Relaxed surfaces of CaIrO3 (Cmcm)

Miller indices refer to the conventional cell with roughly a = 3.1 Å, b = 9.9 Å, c = 7.3 Å. A slab's termination, or an adsorbate's site, needn't be the most stable one. Unless it was free, the lattice is the bulk crystal's, which may come from another functional.

A (010) slab (8 Ca, 8 Ir and 24 O atoms), relaxed in r2SCAN:
40
Lattice="3.1703 0 0 0 14.5759 0 0 0 24.7652" pbc="T T F"
Ca 0 1.822 8.055
Ca 0 9.11 8.055
O 1.585 0.356 8.686
O 1.585 3.288 8.686
O 1.585 7.644 8.686
O 1.585 10.576 8.686
O 0 5.466 9.226
O 0 12.754 9.226
Ir 0 3.749 9.944
Ir 0 7.183 9.944
Ir 0 11.037 9.944
Ir 0 14.471 9.944
O 0 1.822 10.616
O 0 9.11 10.616
O 1.585 4.016 11.197
O 1.585 6.916 11.197
O 1.585 11.304 11.197
O 1.585 14.204 11.197
Ca 1.585 1.822 12.303
Ca 1.585 9.11 12.303
Ca 0 5.466 12.467
Ca 0 12.754 12.467
O 0 0.376 13.579
O 0 3.268 13.579
O 0 7.664 13.579
O 0 10.556 13.579
O 1.585 5.466 14.152
O 1.585 12.754 14.152
Ir 1.585 0.106 14.83
Ir 1.585 3.538 14.83
Ir 1.585 7.394 14.83
Ir 1.585 10.826 14.83
O 1.585 1.822 15.557
O 1.585 9.11 15.557
O 0 4.001 16.084
O 0 6.93 16.084
O 0 11.289 16.084
O 0 14.218 16.084
Ca 1.585 5.466 16.717
Ca 1.585 12.754 16.717

A (010) slab with H added as an adsorbate (16 Ca, 1 H, 16 Ir and 48 O atoms), relaxed in r2SCAN with the first 44 atoms held:
81
Lattice="6.3406 0 0 0 14.5759 0 0 0 24.7652" pbc="T T F"
Ca 0 1.822 6.805
Ca 3.17 1.822 6.805
Ca 0 9.11 6.805
Ca 3.17 9.11 6.805
O 1.585 0.356 7.436
O 4.755 0.356 7.436
O 1.585 3.288 7.436
O 4.755 3.288 7.436
O 1.585 7.644 7.436
O 4.755 7.644 7.436
O 1.585 10.576 7.436
O 4.755 10.576 7.436
O 0 5.466 7.976
O 3.17 5.466 7.976
O 0 12.754 7.976
O 3.17 12.754 7.976
Ir 0 3.749 8.694
Ir 3.17 3.749 8.694
Ir 0 7.183 8.694
Ir 3.17 7.183 8.694
Ir 0 11.037 8.694
Ir 3.17 11.037 8.694
Ir 0 14.471 8.694
Ir 3.17 14.471 8.694
O 0 1.822 9.366
O 3.17 1.822 9.366
O 0 9.11 9.366
O 3.17 9.11 9.366
O 1.585 4.016 9.947
O 4.755 4.016 9.947
O 1.585 6.916 9.947
O 4.755 6.916 9.947
O 1.585 11.304 9.947
O 4.755 11.304 9.947
O 1.585 14.204 9.947
O 4.755 14.204 9.947
Ca 1.585 1.822 11.053
Ca 4.755 1.822 11.053
Ca 1.585 9.11 11.053
Ca 4.755 9.11 11.053
Ca 0 5.466 11.217
Ca 3.17 5.466 11.217
Ca 0 12.754 11.217
Ca 3.17 12.754 11.217
O 3.17 0.387 12.33
O 6.333 0.384 12.33
O 3.17 3.257 12.33
O 6.333 3.259 12.33
O 3.167 7.666 12.337
O 3.167 10.554 12.336
O 6.32 7.659 12.355
O 6.32 10.56 12.355
O 1.598 5.428 12.859
O 4.752 5.458 12.903
O 1.598 12.791 12.859
O 4.752 12.762 12.902
Ir 1.581 0.107 13.577
Ir 4.751 0.109 13.581
Ir 1.581 3.536 13.577
Ir 4.751 3.534 13.581
Ir 1.569 7.306 13.582
Ir 4.741 7.384 13.59
Ir 4.74 10.836 13.59
Ir 1.568 10.914 13.582
O 1.586 1.822 14.318
O 4.754 1.822 14.312
O 4.798 9.11 14.334
O 1.442 9.11 14.426
O 3.166 4.001 14.834
O 6.338 4.002 14.835
O 3.159 6.92 14.826
O 3.158 11.299 14.826
O 3.166 14.219 14.834
O 6.338 14.217 14.836
O 6.332 6.933 14.881
H 0.579 9.109 14.882
O 6.332 11.286 14.882
Ca 1.579 5.441 15.501
Ca 4.752 5.456 15.473
Ca 1.579 12.779 15.501
Ca 4.751 12.764 15.473

A (010) slab with CH3 added as an adsorbate (1 C, 16 Ca, 3 H, 16 Ir and 48 O atoms, net moment 0.7 μB), relaxed in r2SCAN with the first 44 atoms held:
84
Lattice="6.3406 0 0 0 14.5759 0 0 0 24.7652" pbc="T T F"
Ca 0 1.822 6.805
Ca 3.17 1.822 6.805
Ca 0 9.11 6.805
Ca 3.17 9.11 6.805
O 1.585 0.356 7.436
O 4.755 0.356 7.436
O 1.585 3.288 7.436
O 4.755 3.288 7.436
O 1.585 7.644 7.436
O 4.755 7.644 7.436
O 1.585 10.576 7.436
O 4.755 10.576 7.436
O 0 5.466 7.976
O 3.17 5.466 7.976
O 0 12.754 7.976
O 3.17 12.754 7.976
Ir 0 3.749 8.694
Ir 3.17 3.749 8.694
Ir 0 7.183 8.694
Ir 3.17 7.183 8.694
Ir 0 11.037 8.694
Ir 3.17 11.037 8.694
Ir 0 14.471 8.694
Ir 3.17 14.471 8.694
O 0 1.822 9.366
O 3.17 1.822 9.366
O 0 9.11 9.366
O 3.17 9.11 9.366
O 1.585 4.016 9.947
O 4.755 4.016 9.947
O 1.585 6.916 9.947
O 4.755 6.916 9.947
O 1.585 11.304 9.947
O 4.755 11.304 9.947
O 1.585 14.204 9.947
O 4.755 14.204 9.947
Ca 1.585 1.822 11.053
Ca 4.755 1.822 11.053
Ca 1.585 9.11 11.053
Ca 4.755 9.11 11.053
Ca 0 5.466 11.217
Ca 3.17 5.466 11.217
Ca 0 12.754 11.217
Ca 3.17 12.754 11.217
O 0 0.368 12.338
O 3.17 0.366 12.346
O 0 3.265 12.327
O 3.17 3.267 12.326
O 0 7.669 12.327
O 3.17 7.668 12.326
O 0 10.566 12.338
O 3.17 10.569 12.346
O 1.584 5.467 12.911
O 4.757 5.467 12.912
O 1.586 12.755 12.878
O 4.755 12.755 12.877
Ir 1.587 0.06 13.593
Ir 4.754 0.06 13.593
Ir 1.585 3.532 13.579
Ir 4.756 3.532 13.579
Ir 1.585 7.402 13.579
Ir 4.755 7.402 13.579
Ir 1.587 10.874 13.593
Ir 4.754 10.874 13.593
O 1.591 1.799 14.279
O 4.75 1.799 14.28
O 1.591 9.135 14.28
O 4.75 9.135 14.28
O 0 3.996 14.825
O 3.17 3.997 14.826
O 0 6.937 14.825
O 3.17 6.937 14.826
O 0 11.333 14.766
O 3.171 11.342 14.812
O 0 14.177 14.766
O 3.171 14.168 14.812
Ca 1.585 5.467 15.472
Ca 4.756 5.467 15.472
Ca 1.508 12.755 15.737
Ca 4.835 12.755 15.742
C 0.035 12.748 17.826
H 0.636 11.915 18.231
H 0.477 13.662 18.255
H 5.433 12.646 18.394

A (010) slab with CH3 added as an adsorbate (1 C, 16 Ca, 3 H, 16 Ir and 48 O atoms, net moment 0.1 μB), relaxed in r2SCAN with the first 44 atoms held:
84
Lattice="6.3406 0 0 0 14.5759 0 0 0 24.7652" pbc="T T F"
Ca 0 1.822 6.805
Ca 3.17 1.822 6.805
Ca 0 9.11 6.805
Ca 3.17 9.11 6.805
O 1.585 0.356 7.436
O 4.755 0.356 7.436
O 1.585 3.288 7.436
O 4.755 3.288 7.436
O 1.585 7.644 7.436
O 4.755 7.644 7.436
O 1.585 10.576 7.436
O 4.755 10.576 7.436
O 0 5.466 7.976
O 3.17 5.466 7.976
O 0 12.754 7.976
O 3.17 12.754 7.976
Ir 0 3.749 8.694
Ir 3.17 3.749 8.694
Ir 0 7.183 8.694
Ir 3.17 7.183 8.694
Ir 0 11.037 8.694
Ir 3.17 11.037 8.694
Ir 0 14.471 8.694
Ir 3.17 14.471 8.694
O 0 1.822 9.366
O 3.17 1.822 9.366
O 0 9.11 9.366
O 3.17 9.11 9.366
O 1.585 4.016 9.947
O 4.755 4.016 9.947
O 1.585 6.916 9.947
O 4.755 6.916 9.947
O 1.585 11.304 9.947
O 4.755 11.304 9.947
O 1.585 14.204 9.947
O 4.755 14.204 9.947
Ca 1.585 1.822 11.053
Ca 4.755 1.822 11.053
Ca 1.585 9.11 11.053
Ca 4.755 9.11 11.053
Ca 0 5.466 11.217
Ca 3.17 5.466 11.217
Ca 0 12.754 11.217
Ca 3.17 12.754 11.217
O 3.174 7.667 12.322
O 6.338 7.667 12.322
O 3.174 10.553 12.322
O 6.338 10.553 12.322
O 3.172 0.376 12.362
O 6.336 0.376 12.363
O 3.172 3.269 12.362
O 6.336 3.268 12.363
O 1.585 5.485 12.86
O 4.756 5.471 12.903
O 1.585 12.735 12.86
O 4.757 12.75 12.903
Ir 1.583 0.015 13.606
Ir 4.754 0.1 13.604
Ir 4.754 3.545 13.604
Ir 1.584 3.629 13.606
Ir 1.585 7.394 13.57
Ir 4.756 7.398 13.573
Ir 1.586 10.827 13.57
Ir 4.756 10.822 13.573
O 1.585 9.11 14.301
O 4.757 9.11 14.301
O 4.756 1.822 14.355
O 1.562 1.822 14.458
O 0 6.948 14.833
O 3.171 6.947 14.832
O 0 11.273 14.833
O 3.171 11.274 14.832
O 3.17 4.041 14.856
O 6.339 4.043 14.86
O 3.17 14.18 14.855
O 6.339 14.178 14.861
Ca 1.586 5.529 15.51
Ca 4.756 5.499 15.473
Ca 1.585 12.692 15.51
Ca 4.755 12.722 15.473
C 1.717 1.822 15.865
H 2.779 1.821 16.117
H 1.209 0.943 16.268
H 1.211 2.702 16.268
